Relaxed structures: Ba2CuInO3S

Shear strain was applied to Ba2CuInO3S between [110] and [001]. The strain is the decrease of the right angle between them, in hundredths of a radian. Only the atoms relaxed in the strained cells.

Ba2CuInO3S (P4/nmm), relaxed in optB88-vdW (VASP):
{"group": "P4/nmm", "origin": 2, "cell": {"a": 4.201, "c": 16.285}, "sites": [["Ba", "2c", 0.25, 0.25, 0.5879], ["Ba", "2c", 0.25, 0.25, 0.8279], ["Cu", "2a", 0.25, 0.75, 0], ["In", "2c", 0.25, 0.25, 0.301], ["O", "2c", 0.25, 0.25, 0.4313], ["O", "4f", 0.25, 0.75, 0.2775], ["S", "2c", 0.25, 0.25, 0.0788]]}

Ba2CuInO3S (P4/nmm), relaxed in vdW-DF (SIESTA):
{"group": "P4/nmm", "origin": 2, "cell": {"a": 4.289, "c": 16.666}, "sites": [["Ba", "2c", 0.25, 0.25, 0.588], ["Ba", "2c", 0.25, 0.25, 0.827], ["Cu", "2a", 0.25, 0.75, 0], ["In", "2c", 0.25, 0.25, 0.302], ["O", "2c", 0.25, 0.25, 0.4315], ["O", "4f", 0.25, 0.75, 0.2778], ["S", "2c", 0.25, 0.25, 0.0797]]}

Ba2CuInO3S (P4/nmm), +1.5% shear strain between [110] and [001], relaxed in r2SCAN (VASP):
{"group": "C2/m", "cell": {"a": 5.907, "b": 5.907, "c": 16.332, "beta": 90.86}, "sites": [["Ba", "4i", 0.2485, 0, 0.1725], ["Ba", "4i", 0.249, 0.5, 0.5876], ["Cu", "4g", 0, 0.244, 0], ["In", "4i", 0.25, 0.5, 0.3016], ["O", "4i", 0.2478, 0, 0.5694], ["O", "8j", 0.0001, 0.2492, 0.2785], ["S", "4i", 0.2479, 0.5, 0.0769]]}

Ba2CuInO3S (P4/nmm), +1.5% shear strain between [110] and [001], relaxed in PBEsol (GPAW):
{"group": "C2/m", "cell": {"a": 5.871, "b": 5.871, "c": 16.196, "beta": 90.86}, "sites": [["Ba", "4i", 0.2488, 0, 0.1711], ["Ba", "4i", 0.2489, 0.5, 0.5886], ["Cu", "4g", 0, 0.246, 0], ["In", "4i", 0.2499, 0, 0.6989], ["O", "4i", 0.248, 0, 0.5693], ["O", "8j", 0.0004, 0.249, 0.2773], ["S", "4i", 0.2486, 0.5, 0.0767]]}

Ba2CuInO3S (P4/nmm), +3% shear strain between [110] and [001], relaxed in r2SCAN (VASP):
{"group": "C2/m", "cell": {"a": 5.908, "b": 5.907, "c": 16.334, "beta": 91.72}, "sites": [["Ba", "4i", 0.2473, 0, 0.1726], ["Ba", "4i", 0.248, 0.5, 0.5876], ["Cu", "4g", 0, 0.2433, 0], ["In", "4i", 0.2498, 0, 0.6983], ["O", "4i", 0.2455, 0, 0.5694], ["O", "8j", 0.0004, 0.2484, 0.2786], ["S", "4i", 0.2482, 0.5, 0.0768]]}

Ba2CuInO3S (P4/nmm), +3% shear strain between [110] and [001], relaxed in PBEsol (GPAW):
{"group": "C2/m", "cell": {"a": 5.871, "b": 5.871, "c": 16.197, "beta": 91.72}, "sites": [["Ba", "4i", 0.2476, 0, 0.1711], ["Ba", "4i", 0.2477, 0.5, 0.5886], ["Cu", "4g", 0, 0.2426, 0], ["In", "4i", 0.2498, 0, 0.6989], ["O", "4i", 0.246, 0, 0.5693], ["O", "8j", 0.0008, 0.2481, 0.2774], ["S", "4i", 0.2475, 0.5, 0.0767]]}

Ba2CuInO3S (P4/nmm), +4.5% shear strain between [110] and [001], relaxed in r2SCAN (VASP) (doubtful: two programs disagree under PBEsol):
{"group": "C2/m", "cell": {"a": 5.909, "b": 5.907, "c": 16.336, "beta": 92.58}, "sites": [["Ba", "4i", 0.246, 0, 0.1727], ["Ba", "4i", 0.2469, 0.5, 0.5875], ["Cu", "4g", 0, 0.2425, 0], ["In", "4i", 0.2497, 0, 0.6983], ["O", "4i", 0.2433, 0, 0.5693], ["O", "8j", 0.0007, 0.2476, 0.2787], ["S", "4i", 0.2486, 0.5, 0.0768]]}

Ba2CuInO3S (P4/nmm), +4.5% shear strain between [110] and [001], relaxed in PBEsol (GPAW) (doubtful: two programs disagree under PBEsol):
{"group": "C2/m", "cell": {"a": 5.872, "b": 5.871, "c": 16.2, "beta": 92.58}, "sites": [["Ba", "4i", 0.2464, 0, 0.1713], ["Ba", "4i", 0.2465, 0.5, 0.5885], ["Cu", "4g", 0, 0.24, 0], ["In", "4i", 0.2496, 0, 0.6988], ["O", "4i", 0.2439, 0, 0.5693], ["O", "8j", 0.0012, 0.2471, 0.2775], ["S", "4i", 0.2469, 0.5, 0.0766]]}

Ba2CuInO3S (P4/nmm), +4.5% shear strain between [110] and [001], relaxed in optB88-vdW (VASP):
{"group": "C2/m", "cell": {"a": 5.943, "b": 5.942, "c": 16.288, "beta": 92.58}, "sites": [["Ba", "4i", 0.2457, 0, 0.1723], ["Ba", "4i", 0.2471, 0.5, 0.5878], ["Cu", "4g", 0, 0.2405, 0], ["In", "4i", 0.25, 0.5, 0.3011], ["O", "4i", 0.2442, 0, 0.5686], ["O", "8j", 0.0007, 0.2473, 0.2777], ["S", "4i", 0.2464, 0.5, 0.0787]]}

Ba2CuInO3S (P4/nmm), +4.5% shear strain between [110] and [001], relaxed in TPSS (VASP):
{"group": "C2/m", "cell": {"a": 5.938, "b": 5.936, "c": 16.207, "beta": 92.58}, "sites": [["Ba", "4i", 0.2467, 0, 0.1714], ["Ba", "4i", 0.2469, 0.5, 0.5886], ["Cu", "4g", 0, 0.2393, 0], ["In", "4i", 0.2494, 0, 0.6995], ["O", "4i", 0.2438, 0, 0.5687], ["O", "8j", 0.0013, 0.2472, 0.277], ["S", "4i", 0.2465, 0.5, 0.0781]]}

Ba2CuInO3S (P4/nmm), +4.5% shear strain between [110] and [001], relaxed in SCAN+rVV10 (VASP):
{"group": "C2/m", "cell": {"a": 5.888, "b": 5.887, "c": 16.195, "beta": 92.58}, "sites": [["Ba", "4i", 0.2437, 0.5, 0.5877], ["Ba", "4i", 0.2499, 0.5, 0.8282], ["Cu", "4g", 0, 0.2366, 0], ["In", "4i", 0.2443, 0, 0.6991], ["O", "4i", 0.2402, 0, 0.5694], ["O", "8j", 0.0058, 0.2476, 0.278], ["S", "4i", 0.2466, 0.5, 0.0767]]}

Ba2CuInO3S (P4/nmm), +4.5% shear strain between [110] and [001], relaxed in vdW-DF (SIESTA):
{"group": "C2/m", "cell": {"a": 6.068, "b": 6.067, "c": 16.669, "beta": 92.58}, "sites": [["Ba", "4i", 0.2449, 0, 0.1732], ["Ba", "4i", 0.248, 0.5, 0.5879], ["Cu", "4g", 0, 0.2436, 0], ["In", "4i", 0.2488, 0.5, 0.3022], ["O", "4i", 0.2457, 0, 0.5684], ["O", "8j", 0.0001, 0.2471, 0.278], ["S", "4i", 0.2477, 0.5, 0.0796]]}
